Relaxed structures from a DFT study of Fe on Ga's site at the Ga core of the 30° Shockley partial in GaAs (F-43m)

They can include metastable forms and reference structures, such as a clean host or a free molecule. Learned potentials proposed many of the starting structures, and made any amorphous part.

The defect in the dipole's cell (As288FeGa287, charge -1, net moment 4 μB), relaxed in r2SCAN:
576
Lattice="21.4436 -19.6645 0.9696 20.3312 19.6645 -0.8532 0 0 16.0337" pbc="T T T"
As 12.496 9.416 -0.367
Ga 28.724 10.223 -0.283
As 17.198 6.135 -0.186
As 24.154 6.12 -0.152
Ga 19.519 6.944 -0.152
Ga 26.461 6.933 -0.204
As 19.49 9.396 -0.164
As 26.428 9.386 -0.207
Ga 14.831 10.232 -0.235
Ga 21.806 10.208 -0.157
As 14.85 12.686 -0.213
Ga 17.263 3.685 -0.12
Ga 24.223 3.666 -0.099
As 21.806 12.662 -0.121
Ga 17.179 13.496 -0.131
Ga 24.114 13.477 -0.148
As 24.138 15.932 -0.072
Ga 22.029 0.397 0.042
As 17.244 15.949 -0.038
Ga 19.57 16.774 -0.017
As 12.97 -0.453 0.142
Ga 15.215 0.417 0.051
Ga 26.863 -2.864 0.227
As 31.647 -3.578 0.339
Ga 12.988 -2.915 0.288
Ga 10.73 -6.304 0.472
Ga 31.604 -6.037 0.468
As 10.758 -3.894 0.478
As 8.393 -7.007 0.599
Ga 6.099 -2.899 0.723
Fe 33.957 -2.794 0.845
As 6.14 -0.425 0.862
Ga 3.901 0.443 0.97
As 41.22 -0.426 1.106
Ga 38.923 0.4 1.171
As 4.219 2.886 1.206
Ga 6.58 3.692 1.267
As 34.187 -0.4 1.354
As 6.638 6.149 1.367
Ga 34.492 3.747 1.514
As 34.527 6.192 1.543
Ga 8.983 6.941 1.552
Ga 11.332 10.284 1.606
As 11.428 2.814 1.681
As 32.191 3.005 1.685
As 13.691 6.136 1.717
Ga 29.911 6.993 1.676
As 29.892 9.434 1.697
As 9.584 -0.619 1.766
Ga 13.744 3.681 1.795
Ga 27.687 3.672 1.849
As 27.625 6.131 1.792
Ga 16.02 6.953 1.803
As 16.002 9.406 1.781
As 22.963 9.388 1.843
Ga 18.327 10.219 1.838
Ga 25.273 10.2 1.806
As 25.264 12.653 1.837
As 18.435 2.858 1.908
As 25.387 2.852 1.908
Ga 20.749 3.671 1.918
As 20.683 6.123 1.86
Ga 22.996 6.935 1.853
As 18.34 12.673 1.874
Ga 20.658 13.489 1.895
As 23.222 -0.421 2.044
As 30.07 -0.406 1.952
Ga 25.527 0.397 2.004
As 20.71 15.945 1.979
Ga 23.023 16.774 1.961
As 16.278 -0.413 2.112
Ga 11.766 0.401 2.075
Ga 18.578 0.409 2.067
As 18.727 -16.794 2.217
Ga 21.035 -15.961 2.181
As 21.042 -3.685 2.187
Ga 16.409 -2.866 2.216
Ga 23.356 -2.872 2.186
As 21.104 -13.504 2.255
Ga 16.497 -12.668 2.318
Ga 23.423 -12.684 2.262
As 16.501 -10.217 2.338
As 23.448 -10.227 2.288
Ga 18.81 -9.404 2.292
Ga 25.773 -9.412 2.328
As 18.788 -6.951 2.274
As 25.767 -6.955 2.3
Ga 21.101 -6.138 2.255
As 14.117 -3.702 2.307
As 28.057 -3.675 2.273
Ga 30.396 -2.832 2.273
Ga 14.155 -6.157 2.354
Ga 28.096 -6.13 2.364
Ga 9.557 -3.007 2.409
Ga 32.208 0.66 2.373
As 30.453 -10.249 2.476
Ga 11.876 -9.441 2.471
As 11.861 -6.997 2.498
As 32.799 -6.909 2.509
Ga 7.234 -6.2 2.618
Ga 35.141 -6.091 2.746
As 7.252 -3.755 2.672
Ga 7.494 0.418 2.748
As 35.194 -3.641 2.794
Ga 37.53 -2.902 2.961
As 2.833 -0.424 2.979
Ga 0.546 0.418 3.041
As 37.789 -0.439 3.163
Ga 35.511 0.396 3.263
As 7.796 2.832 3.26
As 35.622 2.878 3.479
Ga 10.17 3.594 3.606
As 10.165 6.079 3.59
Ga 33.38 6.99 3.567
As 12.496 9.417 3.638
Ga 31.087 3.848 3.698
As 31.051 6.264 3.687
Ga 12.494 6.944 3.693
Ga 28.738 10.223 3.722
As 14.928 2.857 3.843
As 28.846 2.856 3.842
As 17.192 6.127 3.822
Ga 26.469 6.944 3.801
As 19.492 9.394 3.843
As 26.434 9.397 3.799
Ga 14.829 10.235 3.771
As 14.847 12.694 3.792
As 21.921 2.852 3.931
Ga 17.256 3.674 3.891
Ga 24.225 3.667 3.906
As 24.163 6.122 3.854
Ga 19.515 6.94 3.857
Ga 21.809 10.21 3.851
As 21.819 12.667 3.885
Ga 17.179 13.494 3.883
Ga 24.131 13.487 3.859
As 24.183 15.947 3.933
Ga 22.065 0.401 4.039
Ga 28.928 0.371 3.97
As 17.25 15.947 3.985
Ga 19.569 16.774 4.005
As 19.769 -0.417 4.061
As 26.635 -0.424 4.052
Ga 15.058 0.414 4.085
As 22.183 -16.783 4.178
Ga 17.582 -15.958 4.24
Ga 24.509 -15.951 4.187
As 17.577 -3.688 4.216
As 24.532 -3.691 4.214
Ga 19.88 -2.869 4.182
Ga 26.855 -2.869 4.241
As 12.733 -0.432 4.198
As 17.642 -13.499 4.305
As 24.584 -13.496 4.269
Ga 19.95 -12.68 4.268
Ga 26.916 -12.68 4.33
As 19.965 -10.224 4.294
As 26.952 -10.219 4.347
Ga 22.281 -9.409 4.289
As 15.327 -6.962 4.343
As 22.265 -6.954 4.268
Ga 17.63 -6.14 4.28
Ga 24.587 -6.144 4.289
Ga 12.94 -2.882 4.3
As 13.049 -10.238 4.443
Ga 15.348 -9.411 4.355
As 29.304 -6.926 4.397
As 31.68 -3.573 4.373
Ga 29.288 -9.397 4.451
Ga 10.671 -6.14 4.49
Ga 31.64 -6.051 4.479
As 10.637 -3.66 4.502
As 8.385 -6.992 4.606
Ga 6.169 -2.9 4.724
Ga 34.084 -2.854 4.827
As 6.417 -0.436 4.819
Ga 4.089 0.418 4.941
Ga 32.261 0.651 4.857
As 41.156 -0.424 5.137
Ga 38.865 0.413 5.208
As 4.248 2.875 5.205
As 34.383 -0.431 5.287
Ga 6.595 3.681 5.261
As 6.648 6.143 5.363
Ga 34.512 3.76 5.499
As 32.23 2.977 5.647
As 34.533 6.2 5.554
Ga 8.988 6.939 5.554
Ga 11.332 10.268 5.616
As 11.386 2.79 5.712
As 13.678 6.119 5.729
Ga 29.905 7.005 5.716
As 29.889 9.443 5.719
Ga 13.724 3.656 5.812
Ga 27.677 3.678 5.828
As 27.619 6.136 5.801
Ga 16.012 6.941 5.81
As 16 9.397 5.784
Ga 18.327 10.21 5.844
Ga 25.272 10.196 5.815
As 30.248 -0.353 5.946
As 18.441 2.857 5.912
As 25.379 2.853 5.918
Ga 20.753 3.67 5.924
As 20.685 6.122 5.866
Ga 22.998 6.933 5.857
As 22.963 9.386 5.85
As 25.259 12.646 5.851
As 18.346 12.664 5.878
Ga 20.665 13.486 5.899
Ga 18.596 0.408 6.037
Ga 25.49 0.398 6.042
As 20.726 15.942 5.982
Ga 23.037 16.78 5.957
As 16.303 -0.419 6.058
As 23.196 -0.423 6.071
As 18.717 -16.786 6.23
Ga 21.03 -15.956 6.194
As 21.04 -3.686 6.202
Ga 16.41 -2.871 6.208
Ga 23.353 -2.874 6.198
As 21.101 -13.499 6.265
Ga 16.504 -12.665 6.325
Ga 23.42 -12.675 6.272
As 23.451 -10.219 6.296
Ga 18.811 -9.403 6.304
Ga 25.778 -9.403 6.339
As 18.786 -6.951 6.288
As 25.778 -6.945 6.308
Ga 14.16 -6.16 6.348
Ga 21.099 -6.139 6.267
As 14.118 -3.707 6.285
As 28.083 -3.657 6.277
Ga 30.418 -2.789 6.294
Ga 11.625 0.389 6.272
As 16.503 -10.215 6.352
Ga 11.876 -9.443 6.446
As 11.864 -7.001 6.44
Ga 28.11 -6.118 6.373
As 30.453 -10.252 6.483
As 32.794 -6.924 6.532
Ga 7.229 -6.213 6.636
Ga 9.523 -3.006 6.627
As 7.226 -3.772 6.718
Ga 35.138 -6.139 6.767
As 35.181 -3.683 6.881
As 2.873 -0.416 6.919
Ga 7.35 0.438 6.949
Ga 37.531 -2.881 6.964
Ga 0.581 0.42 6.999
As 37.707 -0.418 7.211
As 9.516 -0.612 7.257
Ga 35.406 0.438 7.343
As 7.758 2.857 7.288
As 35.6 2.9 7.492
Ga 10.148 3.61 7.629
As 10.155 6.088 7.602
Ga 33.371 6.995 7.577
As 12.496 9.412 7.649
Ga 31.09 3.726 7.682
As 31.07 6.181 7.684
Ga 12.491 6.941 7.703
Ga 28.724 10.224 7.735
As 14.949 2.855 7.849
As 28.817 2.88 7.841
As 17.199 6.131 7.828
Ga 26.461 6.933 7.813
As 26.428 9.386 7.81
Ga 14.833 10.218 7.778
As 14.858 12.676 7.803
Ga 29.007 0.433 7.911
As 21.915 2.85 7.942
Ga 17.264 3.682 7.895
Ga 24.222 3.667 7.917
As 24.154 6.12 7.865
Ga 19.52 6.941 7.864
As 19.492 9.393 7.852
Ga 21.808 10.206 7.86
As 21.809 12.66 7.896
Ga 17.19 13.488 7.885
Ga 24.117 13.477 7.869
As 24.142 15.932 7.947
As 26.703 -0.412 8.03
As 17.255 15.943 7.979
Ga 19.583 16.775 8.004
As 19.724 -0.416 8.078
Ga 15.215 0.417 8.068
Ga 22.028 0.398 8.058
As 22.193 -16.783 8.179
Ga 24.519 -15.954 8.185
As 17.559 -3.684 8.226
As 24.543 -3.684 8.219
Ga 19.864 -2.867 8.19
Ga 26.868 -2.861 8.243
As 12.97 -0.454 8.158
Ga 17.577 -15.961 8.256
As 17.637 -13.502 8.316
As 24.587 -13.499 8.269
Ga 19.947 -12.683 8.279
Ga 26.921 -12.691 8.332
As 19.968 -10.226 8.303
Ga 22.284 -9.408 8.298
As 22.271 -6.953 8.276
Ga 17.617 -6.138 8.29
Ga 24.593 -6.139 8.296
Ga 12.987 -2.915 8.305
As 26.952 -10.228 8.353
Ga 15.336 -9.411 8.364
As 15.311 -6.958 8.354
As 29.297 -6.933 8.409
As 31.646 -3.583 8.401
As 13.027 -10.218 8.453
Ga 29.286 -9.405 8.461
Ga 10.729 -6.304 8.49
Ga 31.63 -6.063 8.501
As 10.758 -3.894 8.495
As 8.392 -7.006 8.616
Ga 6.102 -2.899 8.741
Ga 34.006 -2.812 8.878
As 6.141 -0.425 8.88
Ga 3.901 0.443 8.988
As 41.223 -0.424 9.123
Ga 38.929 0.406 9.188
As 4.219 2.886 9.224
As 34.168 -0.37 9.312
Ga 6.58 3.69 9.284
As 6.636 6.147 9.384
Ga 34.49 3.74 9.534
As 34.525 6.186 9.56
Ga 8.982 6.936 9.57
Ga 11.331 10.26 9.628
As 11.428 2.812 9.698
As 32.191 2.989 9.699
As 13.691 6.133 9.734
Ga 29.91 6.993 9.695
As 29.891 9.434 9.716
As 9.583 -0.619 9.783
Ga 13.744 3.679 9.811
As 27.623 6.131 9.809
Ga 16.022 6.944 9.817
As 16.006 9.396 9.794
Ga 25.273 10.2 9.823
As 18.435 2.857 9.925
As 25.384 2.853 9.925
Ga 20.749 3.67 9.935
Ga 27.684 3.673 9.867
As 20.682 6.122 9.877
Ga 22.995 6.934 9.87
As 22.964 9.387 9.86
Ga 18.329 10.213 9.853
As 18.343 12.668 9.891
As 25.265 12.652 9.855
Ga 20.661 13.486 9.911
As 30.045 -0.413 9.972
Ga 25.522 0.399 10.022
As 20.712 15.942 10
Ga 23.025 16.774 9.979
As 16.278 -0.413 10.129
As 23.219 -0.421 10.06
Ga 11.766 0.4 10.092
Ga 18.578 0.409 10.083
As 18.728 -16.792 10.235
Ga 21.038 -15.96 10.199
As 21.039 -3.686 10.201
Ga 16.408 -2.866 10.232
Ga 23.352 -2.873 10.199
As 21.104 -13.504 10.272
Ga 16.496 -12.673 10.335
Ga 23.423 -12.685 10.279
As 23.448 -10.228 10.305
Ga 18.808 -9.407 10.309
Ga 25.773 -9.413 10.346
As 18.786 -6.954 10.29
As 25.767 -6.957 10.317
Ga 21.098 -6.139 10.27
As 14.116 -3.702 10.324
As 28.053 -3.679 10.292
Ga 30.382 -2.829 10.337
As 16.5 -10.221 10.355
Ga 14.155 -6.157 10.371
Ga 28.095 -6.134 10.387
Ga 9.557 -3.007 10.427
Ga 32.174 0.646 10.406
As 30.45 -10.255 10.495
Ga 11.875 -9.44 10.489
As 11.861 -6.996 10.516
As 32.795 -6.932 10.543
Ga 7.234 -6.2 10.635
As 7.253 -3.755 10.69
Ga 35.14 -6.15 10.767
Ga 7.494 0.417 10.766
As 35.187 -3.695 10.859
Ga 37.543 -2.898 10.964
As 2.831 -0.425 10.997
Ga 0.543 0.417 11.062
As 37.788 -0.442 11.176
Ga 35.5 0.351 11.291
As 7.795 2.83 11.277
As 35.614 2.848 11.49
Ga 10.169 3.592 11.623
As 10.164 6.075 11.608
Ga 33.379 6.985 11.585
Ga 31.086 3.837 11.715
As 31.051 6.255 11.702
Ga 12.493 6.937 11.712
As 12.495 9.407 11.661
Ga 28.737 10.223 11.739
As 17.192 6.127 11.841
Ga 26.468 6.944 11.819
As 26.433 9.397 11.817
Ga 14.831 10.215 11.784
As 14.852 12.667 11.808
As 14.928 2.857 11.86
As 21.92 2.852 11.949
As 28.841 2.854 11.859
Ga 17.256 3.674 11.909
Ga 24.224 3.667 11.925
As 24.162 6.122 11.871
Ga 19.514 6.94 11.874
As 19.492 9.394 11.861
Ga 21.809 10.21 11.868
As 21.818 12.666 11.904
Ga 17.177 13.488 11.897
Ga 24.13 13.486 11.877
Ga 28.916 0.371 11.998
As 17.229 15.942 12.003
As 24.183 15.946 11.951
Ga 19.554 16.77 12.017
As 19.768 -0.418 12.078
As 26.626 -0.426 12.068
Ga 15.058 0.414 12.102
Ga 22.064 0.401 12.057
As 22.181 -16.785 12.197
Ga 24.508 -15.953 12.205
As 17.576 -3.689 12.233
As 24.52 -3.695 12.226
Ga 19.878 -2.869 12.198
As 12.733 -0.432 12.215
Ga 17.574 -15.972 12.259
As 17.636 -13.509 12.322
As 24.582 -13.498 12.287
Ga 19.945 -12.687 12.285
Ga 26.914 -12.683 12.348
As 19.961 -10.229 12.31
Ga 22.278 -9.413 12.305
As 22.261 -6.958 12.284
Ga 17.629 -6.142 12.296
Ga 24.582 -6.148 12.305
Ga 12.94 -2.881 12.317
Ga 26.838 -2.873 12.256
As 26.949 -10.223 12.364
Ga 15.347 -9.413 12.372
As 15.326 -6.964 12.359
As 29.298 -6.933 12.417
As 31.658 -3.583 12.413
As 13.048 -10.242 12.459
Ga 29.285 -9.403 12.472
Ga 10.671 -6.14 12.507
Ga 31.634 -6.062 12.513
As 10.638 -3.66 12.519
As 8.384 -6.992 12.624
Ga 6.169 -2.9 12.742
As 6.416 -0.436 12.837
Ga 34.058 -2.875 12.897
Ga 32.259 0.626 12.891
Ga 4.087 0.416 12.959
As 41.146 -0.428 13.154
Ga 38.851 0.403 13.241
As 4.247 2.873 13.222
As 34.381 -0.45 13.325
Ga 6.594 3.679 13.278
As 6.645 6.14 13.381
Ga 34.51 3.743 13.516
As 34.532 6.188 13.568
Ga 8.986 6.935 13.571
Ga 11.328 10.268 13.635
As 11.385 2.79 13.73
As 32.228 2.961 13.663
As 13.678 6.118 13.748
Ga 29.905 7.003 13.731
As 29.89 9.441 13.734
Ga 13.724 3.656 13.83
Ga 27.676 3.677 13.847
As 27.619 6.135 13.817
Ga 16.011 6.942 13.829
As 15.998 9.397 13.805
Ga 25.271 10.196 13.833
As 18.44 2.858 13.931
As 25.378 2.851 13.935
Ga 20.753 3.67 13.942
As 20.684 6.122 13.884
Ga 22.997 6.933 13.875
As 22.962 9.386 13.868
Ga 18.325 10.212 13.861
As 25.258 12.646 13.869
As 18.341 12.666 13.897
Ga 20.66 13.486 13.915
As 30.235 -0.375 13.959
As 20.717 15.942 13.996
Ga 23.03 16.78 13.972
As 16.303 -0.419 14.075
As 23.195 -0.424 14.089
Ga 18.596 0.409 14.055
Ga 25.489 0.396 14.063
As 18.711 -16.794 14.25
Ga 21.024 -15.961 14.211
As 21.038 -3.688 14.218
Ga 16.411 -2.871 14.226
Ga 23.35 -2.875 14.215
As 21.097 -13.504 14.282
Ga 16.5 -12.671 14.342
Ga 23.416 -12.679 14.289
As 23.445 -10.224 14.313
Ga 18.809 -9.406 14.321
As 18.785 -6.953 14.304
As 25.768 -6.953 14.324
Ga 21.097 -6.14 14.284
As 14.119 -3.707 14.302
As 28.051 -3.666 14.282
Ga 30.382 -2.82 14.344
Ga 11.625 0.389 14.289
As 16.501 -10.219 14.368
Ga 25.772 -9.409 14.356
Ga 14.16 -6.16 14.364
Ga 28.096 -6.125 14.391
As 30.451 -10.257 14.501
Ga 11.876 -9.444 14.462
As 11.864 -7.002 14.456
As 32.793 -6.931 14.554
Ga 9.523 -3.006 14.644
Ga 7.228 -6.213 14.654
As 7.226 -3.772 14.735
Ga 35.142 -6.134 14.766
As 35.141 -3.709 14.931
As 2.869 -0.417 14.935
Ga 37.482 -2.9 14.983
Ga 0.575 0.416 15.016
Ga 7.35 0.438 14.966
As 37.688 -0.431 15.234
As 9.516 -0.612 15.273
As 7.758 2.857 15.305
Ga 35.384 0.425 15.414
As 35.599 2.896 15.51
Ga 10.148 3.611 15.646
As 10.156 6.089 15.619
Ga 33.372 6.993 15.591
Ga 31.09 3.725 15.698
As 31.071 6.18 15.698
Ga 12.49 6.946 15.721
Ga 29.017 0.43 15.932
As 14.949 2.856 15.867
As 28.818 2.878 15.856
As 26.708 -0.413 16.047
As 21.916 2.85 15.96
As 19.725 -0.416 16.096
As 22.189 -16.787 16.195
Ga 24.516 -15.957 16.202
As 17.56 -3.684 16.244
As 24.539 -3.685 16.237
Ga 19.866 -2.867 16.209
Ga 17.572 -15.962 16.275
As 17.637 -13.502 16.334
As 24.584 -13.502 16.286
Ga 19.946 -12.683 16.296
Ga 26.917 -12.695 16.349
As 19.967 -10.226 16.32
Ga 22.282 -9.409 16.316
As 22.27 -6.954 16.293
Ga 17.618 -6.138 16.307
Ga 24.591 -6.14 16.313
As 26.946 -10.234 16.37
Ga 15.336 -9.411 16.381
As 15.311 -6.958 16.37
As 29.286 -6.944 16.421
As 13.028 -10.22 16.467
Ga 29.278 -9.41 16.477
